Relaxed structures from a DFT study of the aqueous equilibrium [VO2Cl(H2O)3] ⇌ [VO2Cl(OH)]⁻ + 2 H2O + H⁺

They can include metastable forms and fragments. Learned potentials proposed many of the starting structures.

A dissolved species (1 Cl, 2 H, 3 O and 1 V atoms, singlet), relaxed in B3LYP-D4 in a continuum of water:
7
pbc="F F F"
V 0.071 -0.12 -0.2
Cl 1.278 -1.708 -1.137
O -0.739 0.599 -1.334
O 1.133 1.019 0.604
O -1.023 -0.838 0.966
H -1.987 -0.881 0.822
H 1.268 1.929 0.279

A dissolved species (1 Cl, 6 H, 5 O and 1 V atoms, singlet), relaxed in B3LYP-D4 in a continuum of water:
13
pbc="F F F"
V -0.194 -0.894 -0.522
Cl -2.291 -0.358 -1.355
O 1.589 -0.572 0.555
O -0.892 0.501 1.208
O -0.529 -2.216 0.334
O 0.533 -1.397 -1.866
O 0.441 1.241 -1.054
H 1.927 0.336 0.463
H -0.067 1.941 -0.614
H -1.86 0.543 1.265
H 1.549 -0.758 1.508
H -0.599 0.198 2.083
H 0.392 1.435 -2.004

A dissolved species (1 Cl, 4 H, 4 O and 1 V atoms, singlet), relaxed in B3LYP-D4 in a continuum of water:
10
pbc="F F F"
V 0.159 0.012 -0.005
Cl -1.969 0.018 0.916
O 0.173 -1.964 0.681
O 1.58 0.304 0.691
O 0.36 -0.318 -1.561
O -0.203 2.064 -0.223
H -0.571 -2.522 0.397
H 0.983 -2.455 0.456
H -1.024 2.314 -0.681
H 0.514 2.546 -0.671

A dissolved species with 12 outer waters (1 Cl, 26 H, 15 O and 1 V atoms, singlet), relaxed in B3LYP-D4 in a continuum of water:
43
pbc="F F F"
V 0.681 2.888 0.604
Cl 0.981 5.006 1.203
O -0.839 2.516 0.811
O 1.102 2.67 -1.084
O 1.645 1.858 1.586
H 0.381 2.388 -1.746
H 1.224 1.124 2.208
O 0.633 0.064 3.031
H -0.355 0.069 2.909
H 0.959 -0.794 2.641
O -0.81 1.802 -2.609
H -0.807 0.834 -2.359
H -0.69 1.841 -3.57
O 1.646 -1.344 -0.716
H 2.246 -0.593 -0.945
H 0.737 -1.035 -0.958
O -3.243 2.276 -1.316
H -3.98 2.228 -1.944
H -2.432 2.205 -1.87
O 1.547 -2.177 1.858
H 1.641 -1.878 0.914
H 2.444 -2.406 2.145
O 1.636 -3.433 -2.486
H 1.783 -4.255 -1.994
H 1.736 -2.708 -1.818
O -0.969 -2.889 -3.181
H -0.055 -3.195 -2.953
H -1.558 -3.592 -2.867
O -2.049 0.157 2.742
H -2.37 0.1 1.809
H -2.495 -0.567 3.207
O 3.213 0.829 -1.362
H 2.535 1.538 -1.321
H 3.501 0.812 -2.287
O -0.841 -0.657 -1.594
H -1.021 -1.453 -2.153
H -1.589 -0.568 -0.958
O -2.901 -0.023 0.125
H -3.694 -0.574 0.043
H -3.115 0.822 -0.35
O 1.351 0.358 5.7
H 1.083 0.221 4.761
H 1.111 -0.468 6.144

A dissolved species with 12 outer waters (1 Cl, 26 H, 15 O and 1 V atoms, singlet), relaxed in B3LYP-D4 in a continuum of water:
43
pbc="F F F"
V -0.387 2.591 1.126
Cl -1.394 4.568 1.058
O -1.135 1.672 2.201
O -0.468 1.86 -0.42
O 1.255 2.791 1.629
H -0.899 0.905 -0.623
H 2.035 2.905 0.954
O -0.404 -1.146 1.582
H -0.544 -0.281 2.01
H -0.712 -0.988 0.657
O 1.411 1.279 -2.553
H 0.794 1.682 -1.913
H 2.129 0.919 -1.979
O 2.355 -1.126 1.273
H 1.373 -1.169 1.378
H 2.642 -2.049 1.217
O 3.319 0.409 -0.78
H 4.172 0.016 -1.079
H 2.969 -0.176 -0.062
O -4.008 -0.527 -0.602
H -3.993 -0.105 0.29
H -4.138 -1.483 -0.398
O 5.714 -0.678 -1.634
H 6.461 -0.072 -1.498
H 5.716 -0.851 -2.589
O -3.738 0.377 2.026
H -2.906 0.886 2.069
H -3.481 -0.522 2.324
O 3.228 2.964 0.028
H 3.332 2.026 -0.296
H 3.004 3.484 -0.76
O -0.083 -0.914 -3.203
H 0.493 -0.116 -3.069
H -0.578 -0.738 -4.018
O -2.774 -2.239 2.475
H -1.856 -1.968 2.224
H -2.694 -2.708 3.319
O -1.362 -0.411 -0.885
H -2.362 -0.468 -0.885
H -1.015 -0.682 -1.776
O -4.183 -3.167 0.293
H -3.649 -2.953 1.095
H -3.641 -3.794 -0.21

A dissolved species with 12 outer waters (1 Cl, 30 H, 17 O and 1 V atoms, singlet), relaxed in B3LYP-D4 in a continuum of water:
49
pbc="F F F"
V -0.734 -1.384 -0.508
Cl -2.51 0.052 -1.215
O 0.977 -2.048 0.407
O -0.827 -0.073 1.39
O -1.667 -2.501 0.204
O -0.357 -1.973 -1.964
O 0.545 0.346 -0.803
H 1.832 -1.663 0.06
H 0.443 1.009 -0.107
H -1.753 0.078 1.695
H 0.986 -1.975 1.399
H -0.35 -0.507 2.133
H 0.743 0.827 -1.649
O 0.712 -1.646 3.035
H 1.43 -1.367 3.622
H 0.097 -2.215 3.576
O 3.294 -1.111 -0.596
H 3.348 -1.47 -1.526
H 4.053 -1.494 -0.13
O -1.564 2.954 -0.08
H -0.843 2.831 0.558
H -1.776 2.047 -0.386
O -3.113 -2.408 2.574
H -3.338 -1.457 2.605
H -2.614 -2.491 1.729
O -3.5 0.35 1.933
H -3.702 0.187 0.995
H -3.584 1.331 2.03
O 3.743 1.523 -1.516
H 3.826 2.14 -0.774
H 3.603 0.642 -1.101
O -1.161 -3.036 4.36
H -1.065 -4 4.332
H -1.917 -2.833 3.747
O -3.6 3.096 1.882
H -2.904 3.176 1.191
H -3.233 3.546 2.659
O 1.377 1.745 -2.932
H 0.883 2.586 -2.77
H 2.253 1.825 -2.484
O 1.052 -0.782 -4.057
H 1.128 0.154 -3.772
H 0.488 -1.194 -3.366
O 3.336 -1.965 -3.151
H 4.1 -1.615 -3.634
H 2.545 -1.517 -3.553
O -0.218 3.906 -2.365
H -0.696 3.635 -1.547
H 0.23 4.733 -2.132

A dissolved species with 12 outer waters (1 Cl, 30 H, 17 O and 1 V atoms, singlet), relaxed in B3LYP-D4 in a continuum of water:
49
pbc="F F F"
V -0.828 -1.06 -1.283
Cl -2.439 -0.03 -2.613
O 0.567 -1.383 0.217
O -1.73 0.227 0.34
O -1.687 -2.351 -0.827
O 0.167 -1.591 -2.456
O 0.264 0.926 -1.398
H 1.095 -0.597 0.492
H -0.302 1.714 -1.197
H -2.638 -0.059 0.619
H 0.207 -1.779 1.059
H -1.21 0.303 1.177
H 0.702 1.113 -2.273
O 1.425 1.506 -3.758
H 1.186 0.734 -4.328
H 2.389 1.463 -3.669
O 0.531 -0.737 -5.062
H 1.215 -1.283 -5.479
H 0.374 -1.155 -4.186
O -0.402 -2.295 2.549
H -1.298 -2.656 2.335
H 0.081 -3.006 2.995
O 1.814 1.024 0.823
H 2.74 0.772 0.582
H 1.359 1.15 -0.045
O -1.33 2.913 -0.422
H -0.688 3.216 0.266
H -1.735 2.108 -0.039
O 0.6 3.589 1.469
H 1.158 2.794 1.348
H 0.15 3.442 2.332
O -4.161 -0.622 1.201
H -3.855 -1.52 1.466
H -4.405 -0.181 2.029
O 2.984 -1.198 -2.303
H 3.319 -2.101 -2.401
H 2.008 -1.292 -2.321
O -2.836 -3.011 1.553
H -2.492 -2.911 0.633
H -3.217 -3.901 1.603
O 4.182 0.12 -0.191
H 3.761 -0.391 -0.926
H 4.624 -0.546 0.357
O -0.258 0.48 2.662
H 0.583 0.653 2.189
H -0.254 -0.479 2.864
O -0.786 2.901 3.811
H -0.294 3.03 4.636
H -0.641 1.956 3.569

A dissolved species (1 Cl, 1 H, 3 O and 1 V atoms, charge -1, singlet), relaxed in B3LYP-D4 in a continuum of water:
6
pbc="F F F"
V 0.222 0.266 0.213
Cl 2.013 -1.104 0.323
O -0.551 0.211 1.633
O 0.736 1.775 -0.088
O -0.846 -0.268 -1.144
H -1.573 -0.88 -0.936

A dissolved species with 12 outer waters (1 Cl, 25 H, 15 O and 1 V atoms, charge -1, singlet), relaxed in B3LYP-D4 in a continuum of water:
42
pbc="F F F"
V -1.166 0.22 2.315
Cl -0.615 -0.301 4.422
O -2.664 0.817 2.284
O -0.12 1.351 1.746
O -1.099 -1.249 1.294
H -1.98 -1.699 1.091
O -3.521 -0.515 -1.518
H -3.51 0.386 -1.119
H -2.574 -0.676 -1.725
O 3.47 -0.448 -1.798
H 3.116 0.475 -1.666
H 4.228 -0.367 -2.396
O 3.468 -1.17 0.932
H 3.601 -0.982 -0.022
H 2.665 -1.743 0.948
O 2.488 1.991 -1.17
H 2.606 1.874 -0.195
H 1.512 2.014 -1.276
O 1.481 -2.28 -2.053
H 1.595 -2.878 -2.807
H 2.246 -1.652 -2.073
O -3.459 -2.216 0.62
H -3.585 -1.635 -0.177
H -3.437 -3.121 0.275
O -0.357 1.895 -1.028
H -0.221 1.804 -0.062
H -0.456 0.956 -1.322
O -0.737 -0.775 -1.491
H 0.017 -1.323 -1.811
H -0.783 -0.957 -0.529
O 2.665 1.406 1.541
H 1.695 1.36 1.685
H 2.943 0.467 1.408
O -3.152 2.008 -0.319
H -3.06 1.693 0.602
H -2.225 2.083 -0.633
O 1.199 -2.77 0.718
H 0.397 -2.256 0.957
H 1.238 -2.727 -0.261
O -1.171 3.987 1.704
H -1.952 3.865 1.142
H -0.785 3.087 1.763

A dissolved species with 12 outer waters (1 Cl, 25 H, 15 O and 1 V atoms, charge -1, singlet), relaxed in B3LYP-D4 in a continuum of water:
42
pbc="F F F"
V -0.681 -2.171 1.102
Cl -0.132 -4.167 1.966
O -0.998 -1.13 2.324
O 0.568 -1.611 0.206
O -2.093 -2.334 0.07
H -2.94 -1.796 0.23
O -0.08 -1.132 -4.305
H -0.331 -0.693 -3.455
H -0.708 -0.793 -4.96
O -0.467 0.078 -1.879
H -0.141 -0.525 -1.179
H -1.261 0.519 -1.492
O 1.918 1.403 -2.339
H 1.001 1.065 -2.211
H 2.239 0.898 -3.121
O -3.631 -0.695 3.175
H -3.657 0.181 3.59
H -2.679 -0.859 2.994
O 2.549 0.322 0.089
H 1.877 -0.396 0.155
H 2.427 0.7 -0.82
O -4.15 -0.765 0.451
H -3.713 0.035 0.075
H -4.09 -0.649 1.429
O 1.494 2.081 1.846
H 1.993 2.91 1.878
H 1.942 1.508 1.167
O 5.074 -0.55 0.759
H 5.164 -0.336 1.7
H 4.168 -0.239 0.52
O -1.237 1.637 1.727
H -1.186 0.694 1.986
H -0.294 1.919 1.7
O 2.51 -0.215 -4.548
H 1.582 -0.558 -4.567
H 2.614 0.274 -5.378
O -2.576 1.284 -0.572
H -2.073 1.525 0.255
H -2.935 2.114 -0.92
O 1.16 0.053 3.796
H 1.344 0.821 3.215
H 0.427 -0.405 3.339
